Relaxed structures: amorphous Ta60Pb40 oxide

A learned potential made each cell by melting and quenching, and DFT then relaxed it at 0 K.

A cell of the glass, with its volume free (O64Pb14Ta20), relaxed in r2SCAN+rVV10:
98
Lattice="11.6178 0 0 0 11.6178 0 0 0 11.6178" pbc="T T T"
O 10.115 2.455 0.246
O 1.583 6.761 0.343
Pb 6.437 8.217 0.355
O 11.581 11.413 0.429
O 11.058 7.994 0.495
Pb 5.343 4.381 0.715
O 8.595 7.472 0.957
O 3.072 4.484 1.181
O 0.388 4.774 1.22
O 8.28 4.272 1.306
Ta 1.519 11.439 1.421
Pb 9.989 9.796 1.544
O 7.443 9.96 1.638
O 2.005 9.679 1.682
O 7.904 0.976 1.751
O 2.745 1.314 1.946
O 6.37 6.439 1.884
Ta 0.157 6.71 1.893
O 5.256 0.258 2.036
Ta 8.264 5.954 2.124
O 10.163 5.956 2.54
Pb 9.356 2.462 2.677
Ta 6.91 11.251 2.834
O 0.635 0.175 3.096
Pb 2.085 4.18 3.136
O 1.599 6.425 3.074
O 11.392 8.279 3.136
Ta 4.024 1.024 3.328
O 4.601 2.842 3.62
O 7.373 2.943 3.716
Pb 1.935 8.638 3.918
O 6.083 9.776 3.923
O 8.009 5.991 4.019
O 3.577 10.857 4.021
O 8.303 11.509 4.273
O 5.742 0.728 4.533
Pb 5.554 6.902 4.506
O 2.524 1.434 4.806
O 3.539 5.272 4.826
Ta 0.75 0.524 5.004
Ta 6.08 2.917 4.966
O 10.942 1.629 5.234
O 0.555 10.303 5.417
Ta 4.892 10.277 5.369
Pb 10.305 8.486 5.494
O 6.323 4.676 5.619
O 4.201 8.651 5.77
O 8.989 3.776 5.941
Ta 8.336 5.491 5.903
Ta 7.725 0.246 6.049
O 9.964 6.331 6.19
O 7.226 7.354 6.159
O 4.369 2.946 6.386
O 7.001 1.94 6.452
Ta 3.168 4.667 6.511
O 6.521 10.55 6.523
O 4.01 11.551 6.626
O 1.951 3.193 6.843
O 1.504 5.625 6.825
Ta 3.042 1.543 6.907
O 1.311 0.688 6.96
Pb 10.912 3.306 6.989
O 0.373 8.065 6.984
O 9.085 11.521 7.239
Pb 1.572 9.916 7.551
O 4.261 5.493 7.79
O 7.761 5.6 7.87
O 8.476 9.051 8.023
Ta 7.302 7.535 8.078
Ta 0.806 6.629 8.271
O 5.545 7.843 8.528
Pb 6.308 3.929 8.602
O 3.329 1.593 8.83
O 11.284 10.508 8.773
O 2.385 7.381 8.869
Ta 9.477 10.439 8.976
O 9.877 3.291 9.247
O 10.889 7.403 9.288
O 0.775 5.227 9.645
Ta 4.307 6.583 9.574
O 9.034 0.375 9.931
O 7.962 7.306 9.922
Pb 11.214 1.303 10.187
O 5.821 5.622 10.202
O 3.308 5.141 10.329
O 7.419 3.091 10.617
O 9.351 9.424 10.64
Ta 3.131 1.71 10.693
Ta 9.698 7.435 10.737
Ta 9.189 3.734 10.905
O 4.059 7.841 10.935
O 1.701 2.857 11.035
Pb 1.96 8.75 11.015
O 9.781 5.546 11.051
Pb 7.032 0.884 11.238
O 2.6 0.024 11.291
O 4.77 2.228 11.279
Ta 1.693 4.89 11.397

A cell of the glass, with its volume free (O63Pb13Ta20), relaxed in r2SCAN+rVV10:
96
Lattice="11.7024 0 0 0 11.7024 0 0 0 11.7024" pbc="T T T"
Pb 0.277 11.057 0.006
O 10.22 9.044 0.187
O 5.512 10.609 0.289
Ta 8.664 0.972 0.443
O 1.23 4.681 0.534
O 6.789 5.062 0.588
O 8.543 7.343 0.588
O 2.664 10.692 0.617
O 7.892 2.753 0.708
O 3.83 5.804 0.658
O 8.008 10.907 0.719
Pb 11.4 6.436 0.807
Pb 5.859 7.213 1.09
O 9.927 4.728 1.373
Ta 8.176 4.451 1.782
Pb 2.666 1.32 1.867
Ta 9.145 8.592 1.993
O 0.598 0.061 2.231
O 9.467 1.146 2.186
O 10.01 10.223 2.575
Pb 6.204 10.733 2.592
O 7.459 8.869 2.762
O 4.607 9.21 2.812
Pb 3.046 5.351 2.928
O 7.661 5.861 2.959
O 10.134 7.495 3.048
Ta 10.721 0.096 3.26
O 1.856 3.238 3.256
O 8.293 3.342 3.418
O 5.242 6.657 3.448
O 4.572 3.709 3.715
O 11.349 1.978 3.914
O 2.725 7.589 4.422
Ta 4.409 8.256 4.428
O 2.342 0.758 4.454
Ta 9.638 2.731 4.549
Pb 1.821 10.185 4.565
O 9.25 0.765 4.748
Ta 6.832 6.217 4.67
Ta 1.474 2.322 4.817
O 10.748 4.261 4.998
O 11.273 11.034 4.953
O 8.352 6.803 5.446
Ta 4.855 3.524 5.504
O 6.516 4.593 5.548
Pb 10.376 7.541 5.459
O 4.266 9.871 5.474
O 5.675 7.414 5.77
O 2.868 3.224 5.911
O 9.128 9.47 5.866
O 5.601 1.921 6.039
Ta 9.598 11.151 6.264
O 0.341 2.373 6.444
O 9.209 2.881 6.393
O 1.962 10.883 6.775
O 4.327 4.872 6.917
Ta 11.069 3.981 6.952
O 8.096 0.116 7.147
Pb 4.391 11.386 7.12
O 1.091 4.808 7.27
O 10.152 5.713 7.26
Pb 7.438 2.111 7.673
O 10.881 11.101 7.689
Ta 2.767 4.123 7.921
O 3.279 7.635 7.933
Pb 5.341 6.682 8.014
Ta 0.948 10.82 8.293
O 3.383 2.396 8.372
O 10.369 3.649 8.709
O 0.661 8.948 8.81
Ta 9.44 5.456 9.059
O 9.022 7.367 9.122
O 1.224 0.739 9.228
O 7.769 4.724 9.33
O 3.67 5.17 9.299
O 5.496 10.579 9.339
Ta 2.367 8.17 9.406
O 2.64 10.238 9.376
O 1.612 3.706 9.645
O 8.666 10.191 9.816
Ta 2.542 1.936 10.165
O 1.742 6.689 10.414
O 3.866 0.662 10.507
Ta 6.922 10.711 10.524
O 7.35 0.901 10.572
O 10.501 5.615 10.569
Ta 8.84 8.462 10.627
O 3.783 8.501 10.709
Pb 6.256 3.522 10.763
O 6.971 8.703 10.858
Ta 3.876 10.444 10.981
Pb 11.263 3.275 11.111
Ta 2.702 5.042 11.108
O 10.218 0.899 11.208
O 3.549 3.242 11.281
O 1.372 1.611 11.685

A cell of the glass, with its volume free (O63Pb13Ta20), relaxed in r2SCAN+rVV10:
96
Lattice="11.5663 0 0 0 11.5663 0 0 0 11.5663" pbc="T T T"
Pb 9.266 1.839 0.007
O 4.453 9.841 0.042
O 9.478 4.376 0.09
O 5.196 4.254 0.165
O 9.768 7.033 0.306
Ta 9.137 8.972 0.483
O 1.613 10.776 0.459
O 5.3 0.979 0.734
O 11.366 1.229 0.7
O 9.594 10.813 0.676
Ta 4.339 2.503 0.759
O 0.708 5.768 0.852
O 2.496 2.067 0.986
O 7.274 6.308 1.235
O 11.232 8.895 1.184
Ta 11.479 10.967 1.285
Ta 8.913 5.465 1.475
Pb 6.259 8.262 1.82
O 8.68 1.408 2.139
Pb 2.249 5.092 2.311
O 8.68 8.641 2.296
O 8.016 4.03 2.38
O 4.519 3.06 2.529
O 2.109 7.521 2.69
O 10.127 5.925 2.917
Pb 2.52 0.779 2.976
Pb 5.905 4.79 2.987
O 0.247 11.069 3.066
O 10.549 3.223 3.355
Pb 10.602 8.162 3.539
Ta 8.78 2.512 3.562
O 1.982 2.676 3.993
O 6.744 2.589 4.082
O 1.003 5.421 4.12
O 6.293 9.55 4.141
O 3.703 9.4 4.248
O 7.67 7.025 4.33
Ta 2.776 7.742 4.347
Ta 10.861 4.774 4.525
O 3.869 6.211 4.618
O 4.41 0.643 4.741
O 8.788 4.211 4.849
O 9.013 1.223 4.985
O 8.839 9.848 5.286
Ta 4.979 10.458 5.307
Ta 7.474 8.58 5.382
Ta 5.67 2.052 5.45
O 1.41 8.197 5.535
O 10.116 6.173 5.631
O 4.202 3.333 5.656
Ta 2.024 3.245 5.753
O 6.183 5.348 5.83
O 0.096 3.646 5.935
Ta 8.149 5.717 5.898
O 6.551 0.211 5.963
Pb 1.237 10.499 6.116
Ta 8.687 11.536 6.392
Ta 4.365 5.463 6.51
O 2.494 4.948 6.607
O 6.004 9.154 6.562
O 8.026 7.432 6.833
O 3.754 10.356 6.76
O 10.576 11.398 6.805
O 2 1.793 6.867
O 6.553 2.778 6.902
O 4.135 7.238 7.075
O 8.344 4.679 7.45
O 8.6 1.415 7.69
Pb 11.034 2.013 7.85
O 0.327 9.372 7.936
Pb 1.48 7.313 8.007
O 8.585 10.323 7.999
Pb 4.074 0.798 8.263
O 4.627 4.776 8.329
Ta 4.934 8.763 8.265
Ta 7.831 3.062 8.407
Ta 10.355 10.202 8.722
O 5.307 10.535 8.966
O 3.15 8.783 9.116
O 9.542 3.261 9.224
O 5.918 7.734 9.272
O 6.356 2.253 9.471
O 10.845 0.195 9.551
Pb 9.265 5.723 9.646
O 7.127 4.544 9.657
O 2.634 11.493 9.744
O 0.066 6.617 9.785
Ta 5.346 3.908 9.862
O 10.083 9.051 10.199
O 3.908 2.623 10.263
Pb 1.383 1.732 10.638
Ta 2.857 9.84 10.764
Pb 6.442 11.131 10.813
O 1.828 8.263 11.252
Ta 0.244 7.264 11.52
O 7.352 9.064 11.53

A cell of the glass, with its volume free (O63Pb13Ta20), relaxed in r2SCAN+rVV10:
96
Lattice="11.3741 0 0 0 11.3741 0 0 0 11.3741" pbc="T T T"
O 9.635 1.818 0.188
Ta 2.707 9.575 0.433
Pb 10.371 9.186 0.698
O 0.865 1.995 0.915
O 1.134 10.509 0.929
Ta 10.863 5.774 1.003
Pb 6.513 9.41 0.979
O 6.952 1.511 1.105
O 4.065 5.225 1.164
O 4.055 10.577 1.201
O 2.724 8 1.299
Ta 5.921 5.851 1.391
O 4.034 2.281 1.485
O 1.134 5.405 1.684
O 6.353 4.08 2.147
O 9.759 7.028 2.112
O 7.007 7.289 2.056
Ta 0.841 0.74 2.289
Pb 8.94 1.871 2.312
Ta 5.656 2.274 2.291
O 9.889 4.259 2.279
O 8.21 9.576 2.548
O 10.539 11.366 2.557
Pb 2.782 4.543 2.937
O 2.489 0.184 3.048
O 5.689 0.354 3.087
O 5 8.953 3.138
O 5.137 6.184 3.389
Ta 8.404 7.897 3.4
Ta 4.174 10.667 3.386
O 0.537 2.096 3.691
Pb 0.725 8.045 3.728
Ta 9.578 4.707 4.058
O 5.413 2.633 4.197
O 8.279 6.024 4.24
O 2.605 6.542 4.174
Ta 4.173 7.553 4.288
O 11.173 5.914 4.37
O 9.879 8.489 4.433
O 2.94 9.253 4.489
O 8.294 3.405 4.567
O 0.6 10.37 4.785
Pb 9.711 10.685 4.787
Pb 6.306 4.587 5.018
O 7.192 8.264 4.961
O 4.123 11.264 5.213
Ta 0.603 2.445 5.579
O 10.629 3.899 5.573
Pb 6.142 1.031 5.714
O 2.052 1.163 5.731
Ta 2.147 10.661 5.806
O 1.668 4.099 6.042
O 4.836 7.452 6.014
O 0.88 7.618 6.133
O 10.559 1.333 6.235
Ta 0.421 5.797 6.236
Ta 6.603 8.202 6.748
O 5.723 9.958 7.037
O 6.28 2.916 7.176
O 10.337 5.848 7.32
O 3.002 9.726 7.322
O 8.229 9.04 7.421
O 0.72 10.743 7.385
Pb 8.899 4.005 7.534
O 0.908 2.352 7.636
O 7.026 6.604 7.657
O 3.742 3.349 7.999
O 1.588 5.676 7.995
Ta 10.99 0.736 8.135
Ta 1.988 3.846 8.166
Pb 1.045 8.369 8.382
O 9.32 11.297 8.395
Ta 4.509 9.74 8.531
Ta 5.561 3.741 8.728
O 5.527 8.187 8.87
O 10.116 2.547 8.984
O 7.246 4.606 9.125
O 4.874 5.496 9.192
Ta 8.757 9.48 9.193
O 4.899 11.247 9.47
O 10.512 9.181 9.627
Ta 6.578 6.487 9.718
O 0.437 0.876 9.848
O 1.581 3.448 9.964
O 7.968 7.846 9.963
O 3.048 9.205 9.986
O 5.35 2.641 10.192
Pb 7.686 1.381 10.27
O 7.986 10.486 10.605
Pb 3.487 1.499 10.727
Ta 11.115 2.59 10.664
Pb 3.038 6.303 10.919
O 10.641 4.426 11.037
O 5.321 7.113 11.258
O 0.016 7.219 11.341
O 7.161 5.516 11.353

A cell of the glass, with its volume free (O63Pb13Ta20), relaxed in r2SCAN+rVV10:
96
Lattice="11.5623 0 0 0 11.5623 0 0 0 11.5623" pbc="T T T"
O 7.797 5.015 0.091
Pb 1.362 10.425 0.106
Ta 6.239 9.676 0.218
Ta 0.078 3.221 0.611
O 7.872 8.822 0.632
O 1.598 1.998 0.743
Ta 7.591 6.791 0.674
O 3.107 7.004 0.733
O 10.287 4.703 0.813
O 6.617 11.335 0.909
O 10.915 10.855 1.034
O 10.36 1.968 1.239
O 4.879 9.055 1.382
Ta 1.912 5.645 1.485
O 3.438 4.012 1.587
O 5.931 6.356 1.919
Pb 10.342 8.677 1.87
Pb 5.982 3.915 2.225
O 0.511 6.638 2.176
O 8.659 6.828 2.187
Ta 4.322 7.339 2.205
O 0.819 3.925 2.312
Ta 2.465 2.607 2.376
O 2.103 10.352 2.375
Pb 10.511 0.53 3.041
O 3.698 1.337 3.037
O 3.105 6.135 3.062
Pb 6.446 11.138 3.185
O 1.116 1.353 3.397
O 7.601 1.434 3.435
O 8.34 9.779 3.384
Pb 9.83 5.404 3.494
O 7.792 4.212 3.718
O 4.302 8.224 3.918
Ta 2.337 11.393 3.863
O 2.517 3.587 4.157
O 5.205 4.288 4.368
Pb 1.241 7.615 4.373
O 9.941 2.58 4.545
O 10.577 8.529 4.629
Ta 8.136 2.643 4.732
Ta 8.659 8.635 4.85
O 3.88 10.658 4.814
O 8.556 6.699 5.027
O 1.073 10.64 4.967
O 6.612 8.459 5.147
Ta 3.986 3.205 5.281
Pb 0.508 3.203 5.424
O 5.415 1.847 5.525
Ta 4.906 9.198 5.476
O 2.752 1.47 5.74
O 0.319 5.681 5.706
Pb 6.646 5.95 5.898
O 7.822 1.426 6.361
O 7.969 3.942 6.413
O 8.807 9.693 6.358
O 5.916 10.649 6.497
O 1.238 7.983 6.663
Pb 11.21 9.885 6.658
O 3.663 4.038 6.848
O 4.058 8.33 6.882
Ta 5.964 0.882 7.013
O 0.477 1.085 7.215
Ta 2.426 0.773 7.455
Ta 0.308 6.035 7.551
O 2.378 10.458 7.743
O 10.571 7.409 7.836
O 4.309 0.942 7.909
O 0.228 4.074 7.891
Ta 8.199 2.858 7.959
O 6.886 8.109 8.091
Ta 2.363 8.516 8.128
O 9.78 1.938 8.196
O 2.037 6.377 8.329
Pb 7.815 10.129 8.346
O 6.687 1.922 8.573
O 5.157 5.955 8.725
O 2.061 2.077 8.845
Ta 0.089 2.191 8.818
Pb 3.352 4.611 9.114
O 8.525 4.215 9.216
Ta 5.484 7.681 9.248
O 0.827 8.824 9.177
O 3.67 8.293 9.494
O 9.573 9.458 9.63
O 11.013 5.945 9.694
Ta 10.687 7.994 9.846
O 5.867 9.798 9.97
O 11.518 0.81 10.071
O 10.836 3.344 10.329
Ta 9.6 5.012 10.646
O 9.113 6.953 10.852
O 6.097 7.399 11.024
Pb 9.592 0.332 11.168
O 1.358 4.718 11.483
O 11.526 8.381 11.472
